Relaxed surfaces of NaTe4Ni20Ta4Cu4 (P4/mmm)

Miller indices refer to the conventional cell with roughly a = 5.2 Å, c = 17.9 Å. A slab's termination, or an adsorbate's site, needn't be the most stable one. Unless it was free, the lattice is the bulk crystal's, which may come from another functional.

A (211) slab (20 Cu, 5 Na, 100 Ni, 20 Ta and 20 Te atoms), relaxed in r2SCAN+rVV10 with the first 66 atoms held:
165
Lattice="11.5298 0 0 -4.6119 18.1917 0 0 0 27.6538" pbc="T T F"
Ta 4.612 4.546 11.681
Ni -1.153 4.578 11.677
Te 2.306 12.324 11.849
Ni -1.729 17.613 11.754
Ni 4.035 17.613 11.754
Ni 0.577 6.409 12.021
Ni 6.344 6.41 12.025
Cu 4.612 1.169 12.112
Cu 10.377 1.169 12.112
Ni -1.732 14.121 12.2
Ni 4.035 14.121 12.203
Te 2.306 8.206 12.375
Ni 0.576 2.917 12.47
Ni 6.341 2.917 12.47
Ta 0 15.984 12.544
Ni 5.765 15.952 12.548
Ni 2.306 4.724 12.82
Ta 8.071 4.692 12.824
Ni -4.035 17.759 12.898
Ni 1.729 17.759 12.898
Te 5.765 12.47 12.993
Ni 4.035 6.556 13.17
Ni 9.798 6.555 13.167
Cu 2.306 1.315 13.256
Cu 8.071 1.315 13.256
Na 0 10.411 13.256
Ni 1.732 14.267 13.345
Ni 7.495 14.267 13.342
Te 5.765 8.352 13.519
Ni 4.035 3.063 13.614
Ni 9.8 3.063 13.614
Ni -2.306 16.099 13.692
Ta 3.459 16.131 13.687
Ta 0 4.838 13.968
Ni 5.765 4.87 13.964
Ni -0.576 17.906 14.042
Ni 5.188 17.906 14.042
Te -2.306 12.616 14.137
Ni 1.732 6.702 14.312
Ni 7.495 6.701 14.309
Cu 0 1.461 14.4
Cu 5.765 1.461 14.4
Ni -0.577 14.413 14.491
Ni 5.186 14.413 14.487
Te 9.224 8.499 14.663
Ni 1.729 3.209 14.757
Ni 7.494 3.209 14.758
Ni 1.153 16.245 14.835
Ta 6.918 16.276 14.831
Ta 3.459 4.984 15.112
Ni 9.224 5.016 15.108
Ni -2.882 18.052 15.185
Ni 2.882 18.052 15.185
Te 1.153 12.762 15.28
Cu 3.459 1.608 15.543
Cu 9.224 1.608 15.543
Ni -0.577 6.848 15.457
Ni 5.186 6.848 15.454
Na 6.918 10.704 15.543
Ni -2.88 14.559 15.633
Ni 2.883 14.559 15.629
Te 1.153 8.645 15.806
Ni -0.576 3.355 15.901
Ni 5.188 3.355 15.901
Ta -1.153 16.423 15.975
Ni 4.612 16.391 15.979
Te 9.884 5.531 7.147
Ni 3.956 4.962 7.431
Ni 3.996 2.455 8.005
Na -2.048 8.398 8.142
Ni -0.13 3.823 8.264
Ta 5.898 3.891 8.311
Ni 1.696 5.321 8.418
Te 3.295 7.173 8.444
Ni 7.604 5.702 8.531
Ni -0.595 17.004 8.489
Cu 5.63 0.695 8.603
Te 5.31 13.641 8.612
Ni -0.651 14.38 8.617
Cu 0.057 0.739 8.766
Ni 1.738 2.533 9.039
Ni 6.814 15.682 9.122
Ni 7.426 2.275 9.231
Ta 1.286 15.662 9.177
Ta 9.202 4.014 9.405
Ni 3.493 4.178 9.524
Ni -2.887 17.223 9.473
Ni -0.591 5.948 9.584
Ni 5.247 5.955 9.55
Ni 2.816 17.488 9.602
Cu 9.286 0.841 9.701
Ni -2.923 14.233 9.71
Cu 3.425 0.853 9.793
Te 6.884 7.797 9.831
Ni 2.987 13.945 9.91
Ni 5.188 2.555 10.222
Te -1.266 12.5 10.171
Ta 4.599 15.824 10.228
Ni -0.571 2.534 10.256
Na 4.98 10.92 10.325
Ni -1.134 15.726 10.38
Ta 1.135 4.356 10.529
Ni 6.931 4.368 10.551
Ni 0.578 17.504 10.629
Ni 6.334 17.534 10.639
Ni 2.885 6.248 10.814
Ni 8.636 6.187 10.826
Cu 1.219 1 10.926
Ni 0.648 14.003 10.933
Ni 6.327 13.996 11.005
Cu 6.893 1.019 11.109
Te -1.099 7.939 11.051
Ni 2.88 2.747 11.391
Ni 8.663 2.708 11.376
Ta -3.489 15.847 11.386
Ni 2.323 15.822 11.428
Ni 1.148 5.133 16.233
Ni 5.162 0.012 16.316
Ni 10.956 0.042 16.271
Ta 6.924 5.135 16.268
Cu 1.17 1.768 16.639
Ni 2.837 6.968 16.617
Ni 8.662 7.014 16.619
Te 4.582 12.982 16.586
Cu 6.855 1.753 16.69
Ni 6.351 14.736 16.791
Ni 0.565 14.758 16.798
Ni 8.613 3.451 17.005
Ni 2.879 3.492 17.076
Ni -3.462 16.585 17.099
Ta 2.311 16.596 17.13
Ni 8.623 0.215 17.408
Ta -1.167 5.18 17.393
Ni 4.587 5.264 17.358
Ni 2.865 0.199 17.486
Ni 6.45 6.969 17.71
Ni 0.495 7.084 17.71
Te 8.116 13.132 17.733
Cu 4.598 1.903 17.816
Cu 10.371 1.912 17.771
Ni -1.762 14.947 17.976
Ni 4.036 14.935 18.028
Ni 6.363 3.67 18.103
Ni 0.617 3.535 18.2
Ni -0.05 16.775 18.227
Ta 5.773 16.875 18.225
Ta 2.157 5.378 18.438
Ni 6.355 0.261 18.547
Ni 8.154 5.373 18.499
Na 1.912 12.669 18.453
Ni 0.62 0.467 18.577
Te 4.231 7.347 18.738
Cu 8.028 2.037 18.887
Cu 2.398 2.066 18.985
Te 9.647 7.401 19.049
Ni 7.405 15.137 19.068
Ni 1.838 15.424 19.144
Ni 9.816 3.657 19.227
Ta -2.458 16.957 19.309
Ni 3.591 17.033 19.385
Ni -0.08 5.513 19.507
Ni 9.855 0.632 19.639
Te -0.378 15.146 20.142
Ni 6.843 17.124 20.376
Te 5.04 15.229 20.469

A (210) slab (20 Cu, 5 Na, 100 Ni, 20 Ta and 20 Te atoms), relaxed in r2SCAN+rVV10 with the first 66 atoms held:
165
Lattice="11.5298 0 0 0 18.045 0 0 0 25.8542" pbc="T T F"
Ni 5.188 1.688 10.91
Ni 10.953 1.688 10.91
Ni 5.189 5.209 10.907
Ni 10.956 5.209 10.911
Ni 5.189 12.836 10.907
Ni 10.956 12.836 10.911
Ni 5.188 16.357 10.91
Ni 10.953 16.357 10.91
Cu 1.153 0 11.486
Cu 6.918 0 11.486
Ta 1.153 3.404 11.486
Ni 6.918 3.436 11.486
Te 6.918 6.947 11.486
Te 6.918 11.098 11.486
Ta 1.153 14.641 11.486
Ni 6.918 14.609 11.486
Ni 2.882 1.688 12.063
Ni 8.647 1.688 12.063
Ni 2.88 5.209 12.062
Ni 8.646 5.209 12.065
Ni 2.88 12.836 12.062
Ni 8.646 12.836 12.065
Ni 2.882 16.357 12.063
Ni 8.647 16.357 12.063
Cu 4.612 0 12.639
Cu 10.377 0 12.639
Ta 4.612 3.404 12.639
Ni 10.377 3.436 12.639
Te 10.377 6.947 12.639
Na 4.612 9.022 12.639
Te 10.377 11.098 12.639
Ta 4.612 14.641 12.639
Ni 10.377 14.609 12.639
Ni 0.576 1.688 13.216
Ni 6.341 1.688 13.216
Ni 0.577 5.209 13.213
Ni 6.344 5.209 13.217
Ni 0.577 12.836 13.213
Ni 6.344 12.836 13.217
Ni 0.576 16.357 13.216
Ni 6.341 16.357 13.216
Cu 2.306 0 13.792
Cu 8.071 0 13.792
Ni 2.306 3.436 13.792
Ta 8.071 3.404 13.792
Te 2.306 6.947 13.792
Te 2.306 11.098 13.792
Ni 2.306 14.609 13.792
Ta 8.071 14.641 13.792
Ni 4.035 1.688 14.369
Ni 9.8 1.688 14.369
Ni 4.035 5.209 14.371
Ni 9.798 5.209 14.368
Ni 4.035 12.836 14.371
Ni 9.798 12.836 14.368
Ni 4.035 16.357 14.369
Ni 9.8 16.357 14.369
Cu 0 0 14.945
Cu 5.765 0 14.945
Ta 0 3.404 14.945
Ni 5.765 3.436 14.945
Te 5.765 6.947 14.945
Na 0 9.022 14.945
Te 5.765 11.098 14.945
Ta 0 14.641 14.945
Ni 5.765 14.609 14.945
Ni 4.775 3.275 7.02
Ni 4.775 14.77 7.02
Te 6.49 5.227 7.219
Te 6.49 12.818 7.219
Ni 0.456 4.423 7.347
Ni 0.456 13.622 7.347
Ni 6.298 1.45 7.558
Ni 0.545 1.862 7.578
Ni 0.545 16.183 7.578
Ni 6.298 16.595 7.558
Cu 2.152 0 7.925
Ni 7.923 3.243 8
Ta 2.459 3.271 8.034
Ta 2.459 14.774 8.034
Ni 7.923 14.802 8
Cu 8.177 0 8.084
Ni 9.728 4.711 8.405
Na 1.828 9.022 8.433
Ni 9.728 13.334 8.405
Ni 4.141 5.093 8.536
Ni 4.141 12.952 8.536
Ni 4.006 1.512 8.591
Ni 9.806 1.79 8.589
Te 11.354 6.535 8.619
Te 11.354 11.51 8.619
Ni 9.806 16.255 8.589
Ni 4.006 16.533 8.591
Cu 11.502 0 9.129
Ta 5.767 3.274 9.197
Ta 5.767 14.771 9.197
Cu 5.773 0 9.273
Ni 0.016 3.368 9.306
Ni 0.016 14.677 9.306
Ni 1.756 5.135 9.6
Ni 1.756 12.91 9.6
Ni 7.474 5.177 9.685
Ni 7.474 12.868 9.685
Ni 1.754 1.641 9.755
Ni 7.531 1.618 9.797
Ni 1.754 16.404 9.755
Ni 7.531 16.427 9.797
Te 3.466 6.873 10.134
Na 9.401 9.022 10.134
Te 3.466 11.172 10.134
Cu 9.309 0 10.282
Ni 3.458 3.417 10.347
Ta 9.196 3.393 10.317
Ni 3.458 14.628 10.347
Ta 9.196 14.652 10.317
Cu 3.453 0 10.387
Ni 7.469 1.639 15.489
Ni 1.707 1.682 15.497
Ni 1.712 5.184 15.532
Ni 7.51 5.171 15.534
Ni 1.712 12.861 15.532
Ni 7.51 12.874 15.534
Ni 1.707 16.363 15.497
Ni 7.469 16.406 15.489
Cu 9.249 0 15.982
Cu 3.413 0 16.085
Ta 3.461 3.396 16.096
Ni 9.2 3.387 16.084
Ta 3.461 14.649 16.096
Ni 9.2 14.658 16.084
Te 9.278 6.92 16.326
Te 9.278 11.125 16.326
Ni 5.187 1.628 16.631
Ni 5.187 16.417 16.631
Ni 10.967 1.648 16.676
Ni 5.202 5.199 16.669
Ni 5.202 12.846 16.669
Ni 10.967 16.397 16.676
Ni 10.906 5.108 16.77
Ni 10.906 12.937 16.77
Cu 1.155 0 17.226
Ni 1.135 3.352 17.222
Na 6.935 9.022 17.249
Ni 1.135 14.693 17.222
Ta 6.903 3.237 17.271
Ta 6.903 14.808 17.271
Cu 6.871 0 17.35
Ni 8.708 1.54 17.667
Ni 2.919 1.692 17.721
Ni 2.966 5.062 17.726
Ni 2.966 12.983 17.726
Ni 2.919 16.353 17.721
Ni 8.708 16.504 17.667
Ni 8.557 4.996 17.844
Ni 8.557 13.049 17.844
Cu 4.608 0 18.292
Ni 4.645 3.328 18.301
Ta 10.281 3.279 18.261
Ni 4.645 14.717 18.301
Ta 10.281 14.766 18.261
Cu 10.437 0 18.396
Te 0.802 5.164 18.941
Te 0.802 12.881 18.941
Te 6.151 5.262 19.062
Te 6.151 12.783 19.062

A (212) slab (20 Cu, 5 Na, 100 Ni, 20 Ta and 20 Te atoms), relaxed in r2SCAN+rVV10 with the first 59 atoms held:
165
Lattice="11.5298 0 0 2.306 18.625 0 0 0 26.0707" pbc="T T F"
Ta 1.153 5.296 11.075
Ni 6.918 5.328 11.067
Ni 2.88 7.188 11.186
Ni 8.646 7.189 11.19
Te 10.377 9.015 11.315
Te 2.306 13.322 11.404
Ni 4.035 15.149 11.535
Ni 9.798 15.148 11.532
Ta 11.53 17.04 11.644
Ni 5.765 17.009 11.652
Ni 5.188 0.22 11.778
Ni 10.953 0.22 11.778
Cu 1.153 1.998 11.918
Cu 6.918 1.998 11.918
Ni 2.882 3.777 12.059
Ni 8.647 3.777 12.059
Ta 4.612 5.582 12.192
Ni 10.377 5.613 12.184
Ni 6.344 7.474 12.305
Ni 12.107 7.473 12.301
Te 2.306 9.3 12.432
Te 5.765 13.607 12.521
Ni 7.495 15.433 12.647
Ni 13.262 15.434 12.65
Ta 3.459 17.326 12.761
Ni 9.224 17.294 12.769
Ni 2.882 0.506 12.895
Ni 8.647 0.506 12.895
Cu 4.612 2.284 13.035
Cu 10.377 2.284 13.035
Na 11.53 11.596 13.035
Ni 0.576 4.062 13.176
Ni 6.341 4.062 13.176
Ni 2.306 5.899 13.302
Ta 8.071 5.867 13.31
Ni 4.035 7.76 13.424
Ni 9.798 7.759 13.42
Te 5.765 9.586 13.549
Te 9.224 13.893 13.638
Ni 5.186 15.719 13.766
Ni 10.952 15.72 13.769
Ta 6.918 17.611 13.878
Ni 12.683 17.58 13.886
Ni 0.576 0.791 14.012
Ni 6.341 0.791 14.012
Cu 2.306 2.569 14.152
Cu 8.071 2.569 14.152
Ni 4.035 4.348 14.293
Ni 9.8 4.348 14.293
Ni 5.765 6.184 14.419
Ta 11.53 6.153 14.427
Ni 1.732 8.045 14.539
Ni 7.495 8.044 14.536
Te 9.224 9.871 14.666
Te 12.683 14.178 14.756
Ni 2.883 16.004 14.881
Ni 8.65 16.005 14.885
Ni 4.612 17.865 15.003
Ta 10.377 17.897 14.995
Te 11.903 6.11 6.774
Te 2.644 14.429 6.79
Te 7.135 14.022 7.372
Cu 10.324 0.825 7.542
Ni 0.53 2.572 7.809
Ni 6.291 2.608 7.754
Ta 2.31 4.257 7.839
Ni 8.009 4.358 7.808
Ni 9.702 5.984 7.82
Ni 3.998 6.085 7.905
Ni 4.873 14.65 8.026
Na 9.624 8.766 8.146
Ni 12.109 14.068 8.199
Ni 6.85 16.264 8.359
Ta 12.841 16.348 8.363
Cu 2.372 1.156 8.507
Ni 8.705 17.925 8.548
Cu 8.091 1.17 8.599
Ni 2.837 18.192 8.607
Ni 9.809 2.912 8.736
Ni 4.062 2.889 8.799
Ta 5.83 4.703 8.826
Ni 11.551 4.681 8.89
Ni 1.719 6.503 8.914
Ni 7.554 6.535 8.86
Te 3.414 8.314 8.897
Ni 8.57 14.714 9.255
Ni 2.877 14.674 9.365
Ni 10.486 16.387 9.414
Ta 4.609 16.579 9.384
Na 5.06 12.197 9.585
Ni 6.329 18.343 9.565
Ni 12.056 18.314 9.568
Cu 5.782 1.359 9.673
Cu 11.486 1.48 9.807
Te 10.406 13.251 9.822
Ni 1.762 3.164 9.872
Ni 7.475 3.161 9.868
Ta 9.202 4.99 9.947
Ni 3.469 4.992 9.972
Ni 5.179 6.872 10.014
Te 6.935 8.627 10.03
Ni 10.956 6.842 10.061
Ni 6.274 14.917 10.367
Ni 12.174 14.928 10.452
Ta 8.055 16.76 10.512
Ni 2.315 16.779 10.567
Ni 4.074 18.615 10.695
Ni 9.82 18.553 10.668
Cu 3.488 1.722 10.846
Cu 9.22 1.743 10.827
Ni 5.216 3.496 10.953
Ni 10.952 3.513 10.994
Ni 4.014 1.068 15.127
Ni 9.794 1.058 15.074
Cu 5.746 2.833 15.215
Cu 11.523 2.835 15.259
Ni 1.696 4.646 15.4
Ni 7.469 4.576 15.372
Ni 9.219 6.419 15.496
Ta 3.477 6.428 15.566
Ni 10.896 8.277 15.614
Ni 5.268 8.253 15.723
Ni 12.102 16.351 16.008
Te 4.595 14.586 16.055
Ni 6.351 16.336 16.062
Ta 2.326 18.208 16.123
Ni 8.062 18.211 16.103
Ni 1.745 1.401 16.194
Ni 7.465 1.407 16.204
Cu 9.26 3.093 16.27
Te 12.683 9.941 16.26
Cu 3.43 3.192 16.353
Ni 5.228 4.851 16.446
Ni 10.992 4.876 16.537
Na 6.451 10.967 16.506
Ni 1.057 6.779 16.649
Ta 6.938 6.596 16.702
Ni 8.632 8.533 16.694
Ni 2.975 8.456 16.838
Te 8.116 14.876 17.164
Ni 3.983 16.686 17.222
Ni 9.809 16.685 17.153
Ni 11.505 18.501 17.178
Ni 10.932 1.64 17.313
Ni 5.177 1.708 17.321
Ta 5.708 18.515 17.262
Cu 1.132 3.379 17.441
Ni 8.727 5.02 17.472
Ni 2.816 5.229 17.54
Cu 6.916 3.433 17.592
Ni 4.672 6.844 17.747
Ta 10.233 6.92 17.669
Ni 10.901 9.215 17.838
Na 1.899 14.46 17.933
Ni 6.644 8.515 18.054
Ta 6.908 0.307 18.237
Ni 7.532 17.104 18.163
Ni 1.221 0.263 18.266
Ni 2.952 2.014 18.331
Ni 8.688 1.962 18.266
Ni 13.369 17.247 18.266
Cu 4.642 3.831 18.452
Te 4.384 9.078 18.755
Te 8.869 8.795 19.279
Te 11.158 17.074 19.293

A (212) slab (20 Cu, 5 Na, 100 Ni, 20 Ta and 20 Te atoms), relaxed in r2SCAN+rVV10 with the first 61 atoms held:
165
Lattice="11.5298 0 0 2.306 18.625 0 0 0 25.9302" pbc="T T F"
Ni 4.035 2.92 10.942
Ni 9.8 2.92 10.942
Ta 5.765 4.725 11.075
Ni 11.53 4.757 11.067
Ni 1.729 6.618 11.19
Ni 7.492 6.617 11.186
Te 3.459 8.444 11.315
Te 6.918 12.751 11.404
Ni 2.88 14.577 11.532
Ni 8.646 14.578 11.535
Ta 4.612 16.469 11.644
Ni 10.377 16.438 11.652
Ni 6.341 18.274 11.778
Ni 12.106 18.274 11.778
Cu 5.765 1.427 11.918
Cu 11.53 1.427 11.918
Ni 1.729 3.206 12.059
Ni 7.494 3.206 12.059
Ni 3.459 5.042 12.184
Ta 9.224 5.011 12.192
Ni 5.189 6.902 12.301
Ni 10.956 6.903 12.305
Te 6.918 8.729 12.432
Te 10.377 13.036 12.521
Ni 12.107 14.862 12.647
Ni 6.344 14.863 12.65
Ni 2.306 16.723 12.769
Ta 8.071 16.755 12.761
Ni 4.035 18.56 12.895
Ni 9.8 18.56 12.895
Cu 3.459 1.713 13.035
Cu 9.224 1.713 13.035
Na 4.612 11.025 13.035
Ni 5.188 3.491 13.176
Ni 10.953 3.491 13.176
Ta 1.153 5.296 13.31
Ni 6.918 5.328 13.302
Ni 2.88 7.188 13.42
Ni 8.646 7.189 13.424
Te 10.377 9.015 13.549
Te 2.306 13.322 13.638
Ni 4.035 15.149 13.769
Ni 9.798 15.148 13.766
Ni 5.765 17.009 13.886
Ta 11.53 17.04 13.878
Ni 5.188 0.22 14.012
Ni 10.953 0.22 14.012
Cu 1.153 1.998 14.152
Cu 6.918 1.998 14.152
Ni 2.882 3.777 14.293
Ni 8.647 3.777 14.293
Ta 4.612 5.582 14.427
Ni 10.377 5.613 14.419
Ni 6.344 7.474 14.539
Ni 12.107 7.473 14.536
Te 2.306 9.3 14.666
Te 5.765 13.607 14.756
Ni 7.495 15.433 14.881
Ni 13.262 15.434 14.885
Ta 3.459 17.326 14.995
Ni 9.224 17.294 15.003
Te 4.988 5.547 6.773
Te 7.248 13.843 6.784
Te 11.75 13.537 7.317
Cu 3.418 0.255 7.536
Cu 9.21 0.167 7.618
Ni 10.894 1.989 7.737
Ni 5.13 2.021 7.798
Ta 6.932 3.69 7.825
Ni 1.079 3.76 7.803
Ni 2.776 5.393 7.806
Ni 8.613 5.525 7.91
Ni 9.485 14.113 7.991
Na 2.698 8.172 8.14
Ni 5.195 13.473 8.205
Ni 11.471 15.776 8.314
Ta 5.912 15.758 8.366
Cu 6.941 0.577 8.473
Ni 13.333 17.38 8.527
Cu 1.196 0.611 8.596
Ni 7.439 17.596 8.606
Ni 2.898 2.347 8.724
Ni 8.664 2.291 8.747
Ta 10.433 4.107 8.812
Ni 12.156 5.945 8.85
Ni 4.638 4.123 8.882
Ni 6.335 5.937 8.915
Te 8.026 7.75 8.91
Ni 13.175 14.175 9.218
Ni 7.496 14.096 9.362
Ni 3.56 15.821 9.414
Ta 9.22 16.006 9.381
Na 9.667 11.665 9.547
Ni 5.14 17.735 9.562
Ni 10.916 17.768 9.622
Cu 10.417 0.8 9.71
Cu 4.576 0.893 9.788
Te 3.463 12.694 9.816
Ni 0.562 2.596 9.874
Ni 6.375 2.595 9.861
Ta 2.283 4.42 9.943
Ni 8.076 4.413 9.965
Ni 9.789 6.287 10.01
Te 11.545 8.04 10.022
Ni 4.041 6.271 10.062
Ni 10.885 14.358 10.348
Ni 5.254 14.352 10.451
Ta 12.668 16.194 10.503
Ni 6.926 16.2 10.568
Ni 2.912 17.976 10.667
Ni 8.678 18.041 10.698
Cu 2.304 1.168 10.822
Cu 8.087 1.16 10.852
Ni 2.878 0.489 15.074
Ni 8.624 0.5 15.12
Cu 10.353 2.277 15.225
Cu 4.609 2.264 15.259
Ni 0.546 4.008 15.377
Ni 6.318 4.074 15.398
Ni 2.302 5.845 15.496
Ta 8.093 5.864 15.557
Ni 3.98 7.705 15.614
Ni 9.878 7.698 15.708
Te 9.205 13.998 16.044
Ni 5.186 15.78 16.009
Ni 10.963 15.75 16.056
Ta 6.936 17.642 16.123
Ni 12.673 17.629 16.097
Ni 0.549 0.835 16.197
Ni 6.366 0.837 16.201
Te 5.751 9.389 16.238
Cu 2.343 2.522 16.265
Cu 8.068 2.633 16.386
Ni 4.071 4.299 16.539
Ni 9.819 4.279 16.509
Na 11.051 10.44 16.494
Ni 5.663 6.213 16.649
Ta 11.551 6.033 16.695
Ni 1.722 7.963 16.691
Ni 7.572 7.906 16.817
Te 12.724 14.303 17.173
Ni 2.893 16.111 17.151
Ni 8.589 16.094 17.209
Ni 4.593 17.933 17.179
Ta 10.317 17.921 17.246
Ni 4.025 1.081 17.314
Ni 9.785 1.113 17.275
Cu 5.772 2.827 17.435
Ni 1.795 4.442 17.479
Ni 7.449 4.683 17.518
Cu 11.496 2.856 17.562
Ta 3.315 6.342 17.667
Ni 9.3 6.353 17.707
Ni 4.002 8.63 17.844
Na 6.51 13.859 17.928
Ni 11.267 7.971 18.038
Ni 12.146 16.537 18.165
Ta 2.308 18.357 18.226
Ni 1.757 1.401 18.258
Ni 7.552 1.393 18.311
Ni 6.445 16.644 18.251
Ni 8.131 18.28 18.261
Te 9.004 8.585 18.711
Te 1.96 8.218 19.278
Te 4.244 16.492 19.289

A (211) slab (20 Cu, 5 Na, 100 Ni, 20 Ta and 20 Te atoms), relaxed in r2SCAN+rVV10 with the first 62 atoms held:
165
Lattice="11.5298 0 0 -4.6119 18.1917 0 0 0 26.3403" pbc="T T F"
Ni -1.732 14.121 11.058
Ni 4.035 14.121 11.061
Te 2.306 8.206 11.233
Ni 0.576 2.917 11.328
Ni 6.341 2.917 11.328
Ta 0 15.984 11.402
Ni 5.765 15.952 11.406
Ni 2.306 4.724 11.678
Ta 8.071 4.692 11.683
Ni -4.035 17.759 11.756
Ni 1.729 17.759 11.756
Te 5.765 12.47 11.851
Ni 4.035 6.556 12.028
Ni 9.798 6.555 12.025
Cu 2.306 1.315 12.114
Cu 8.071 1.315 12.114
Na 0 10.411 12.114
Ni 1.732 14.267 12.203
Ni 7.495 14.267 12.2
Te 5.765 8.352 12.377
Ni 4.035 3.063 12.472
Ni 9.8 3.063 12.472
Ni -2.306 16.099 12.55
Ta 3.459 16.131 12.546
Ta 0 4.838 12.826
Ni 5.765 4.87 12.822
Ni -0.576 17.906 12.9
Ni 5.188 17.906 12.9
Te -2.306 12.616 12.995
Ni 1.732 6.702 13.17
Ni 7.495 6.701 13.167
Cu 0 1.461 13.258
Cu 5.765 1.461 13.258
Ni -0.577 14.413 13.349
Ni 5.186 14.413 13.345
Te 9.224 8.499 13.521
Ni 1.729 3.209 13.616
Ni 7.494 3.209 13.616
Ni 1.153 16.245 13.693
Ta 6.918 16.276 13.689
Ta 3.459 4.984 13.97
Ni 9.224 5.016 13.966
Ni -2.882 18.052 14.044
Ni 2.882 18.052 14.044
Te 1.153 12.762 14.138
Ni -0.577 6.848 14.316
Ni 5.186 6.848 14.312
Cu 3.459 1.608 14.401
Cu 9.224 1.608 14.401
Na 6.918 10.704 14.401
Ni -2.88 14.559 14.491
Ni 2.883 14.559 14.487
Te 1.153 8.645 14.664
Ni -0.576 3.355 14.759
Ni 5.188 3.355 14.759
Ta -1.153 16.423 14.833
Ni 4.612 16.391 14.837
Ta 6.918 5.131 15.114
Ni 1.153 5.162 15.11
Ni 5.188 0.006 15.187
Ni 10.953 0.006 15.187
Te 4.612 12.908 15.282
Te 7.305 13.667 6.69
Te 1.891 6.02 7.304
Ni 7.414 5.184 7.447
Cu 5.801 0.772 7.63
Cu -0.081 0.595 7.675
Ni -0.592 14.014 7.736
Ni 5.116 13.853 7.835
Ni 1.673 2.315 8.023
Ni 7.442 2.627 7.994
Ni 6.906 15.685 8.05
Ta 1.209 15.606 8.104
Ni 3.335 4.13 8.256
Ta 9.376 4.097 8.283
Na 3.786 8.458 8.293
Te 6.831 7.47 8.403
Ni -2.843 17.351 8.427
Ni 5.164 5.648 8.487
Ni 2.8 17.405 8.508
Cu 9.151 0.897 8.563
Ni -0.471 5.958 8.558
Cu 3.548 0.903 8.717
Ni -2.858 14.005 8.739
Ni 2.909 13.987 8.744
Na 7.249 11.309 8.947
Ni 5.187 2.715 8.991
Ni -0.584 2.49 9.1
Ta 4.623 15.804 9.089
Ni -1.129 15.76 9.159
Ta 1.142 4.274 9.371
Te -1.201 12.234 9.405
Ni 6.953 4.356 9.508
Ni 0.58 17.498 9.478
Ni 8.703 6.143 9.571
Ni 6.289 17.537 9.55
Ni 2.866 6.215 9.719
Cu 1.192 0.981 9.864
Cu 6.908 1.093 9.852
Te -1.155 7.953 9.908
Ni 0.599 13.989 9.861
Ni 6.334 14.032 9.93
Ni 2.89 2.731 10.225
Ni 8.699 2.742 10.196
Ta -3.469 15.881 10.243
Ni 2.308 15.821 10.306
Ta 4.592 4.539 10.524
Ni -1.145 4.557 10.543
Te 2.369 12.336 10.506
Ni -1.688 17.635 10.648
Ni 4.041 17.659 10.641
Ni 6.36 6.417 10.799
Ni 0.575 6.389 10.881
Cu 4.643 1.203 10.968
Cu 10.373 1.167 11.04
Ni 2.902 6.978 15.449
Cu 6.894 1.741 15.546
Cu 1.147 1.758 15.49
Ni 8.644 6.967 15.466
Ni 0.554 14.726 15.645
Ni 6.36 14.704 15.625
Ni 2.88 3.434 15.875
Ni 8.618 3.5 15.87
Te 4.685 8.815 16.006
Ni -3.473 16.564 15.967
Ta 2.307 16.579 15.992
Ni 4.599 5.277 16.218
Ni 2.858 0.186 16.301
Ni 8.636 0.181 16.298
Ta -1.134 5.257 16.258
Cu 4.637 1.883 16.638
Ni 0.617 7.137 16.618
Te 8.13 13.091 16.552
Cu 10.356 1.923 16.66
Ni 6.339 7.094 16.663
Ni 4.031 14.823 16.765
Ni -1.78 14.937 16.831
Ni 0.593 3.543 17.03
Ni 6.327 3.627 17.061
Ni -0.012 16.706 17.087
Ta 5.765 16.791 17.141
Ni 0.577 0.387 17.389
Ta 2.29 5.265 17.38
Ni 8.066 5.364 17.372
Na 2.069 9.996 17.354
Ni 6.357 0.267 17.455
Ni -1.617 7.134 17.645
Cu 8.056 2.066 17.74
Ni 3.948 7.171 17.748
Ni 1.827 15.113 17.825
Cu 2.305 2.028 17.905
Ni 7.424 15.127 17.897
Ni 4.073 3.682 18.105
Ni 9.852 3.78 18.065
Ni 3.522 16.87 18.199
Ta -2.377 17.003 18.164
Ni 4.034 0.424 18.42
Ni 9.797 0.523 18.448
Ni 0.06 5.502 18.438
Ta 5.639 5.531 18.41
Te 7.758 7.408 18.815
Te -0.378 15.061 18.968
Te 1.542 7.447 19.146
Te 5.004 14.981 19.128
Ni 3.41 5.615 19.496

A (100) slab (8 Cu, 2 Na, 40 Ni, 8 Ta and 8 Te atoms), relaxed in r2SCAN+rVV10 with the first 33 atoms held:
66
Lattice="5.1563 0 0 0 18.045 0 0 0 23.9235" pbc="T T F"
Ni 1.289 1.688 10.028
Ni 3.867 1.688 10.028
Ni 1.291 5.209 10.026
Ni 3.865 5.209 10.026
Ni 1.291 12.836 10.026
Ni 3.865 12.836 10.026
Ni 1.289 16.357 10.028
Ni 3.867 16.357 10.028
Cu 0 0 11.317
Cu 2.578 0 11.317
Ta 0 3.404 11.317
Ni 2.578 3.436 11.317
Te 2.578 6.947 11.317
Na 0 9.022 11.317
Te 2.578 11.098 11.317
Ta 0 14.641 11.317
Ni 2.578 14.609 11.317
Ni 1.289 1.688 12.606
Ni 3.867 1.688 12.606
Ni 1.291 5.209 12.608
Ni 3.865 5.209 12.608
Ni 1.291 12.836 12.608
Ni 3.865 12.836 12.608
Ni 1.289 16.357 12.606
Ni 3.867 16.357 12.606
Cu 0 0 13.895
Cu 2.578 0 13.895
Ni 0 3.436 13.895
Ta 2.578 3.404 13.895
Te 0 6.947 13.895
Te 0 11.098 13.895
Ni 0 14.609 13.895
Ta 2.578 14.641 13.895
Ni 1.36 3.951 6.759
Ni 3.797 3.951 6.759
Ni 1.36 14.094 6.759
Ni 3.797 14.094 6.759
Ni 1.259 1.699 7.543
Ni 3.898 1.699 7.543
Ni 1.259 16.346 7.543
Ni 3.898 16.346 7.543
Te 0 5.779 7.822
Te 0 12.266 7.822
Cu 2.578 0 8.639
Cu 0 0 8.766
Ni 0 3.407 8.792
Ta 2.578 3.412 8.761
Ni 0 14.638 8.792
Ta 2.578 14.633 8.761
Ni 1.255 1.661 15.187
Ni 3.902 1.661 15.187
Ni 1.276 5.184 15.198
Ni 3.88 5.184 15.198
Ni 1.276 12.861 15.198
Ni 3.88 12.861 15.198
Ni 1.255 16.384 15.187
Ni 3.902 16.384 15.187
Na 0 9.022 16.22
Ta 0 3.388 16.317
Ta 0 14.657 16.317
Cu 2.578 0 16.367
Ni 2.578 3.318 16.38
Ni 2.578 14.727 16.38
Cu 0 0 16.485
Te 2.578 5.514 17.401
Te 2.578 12.531 17.401
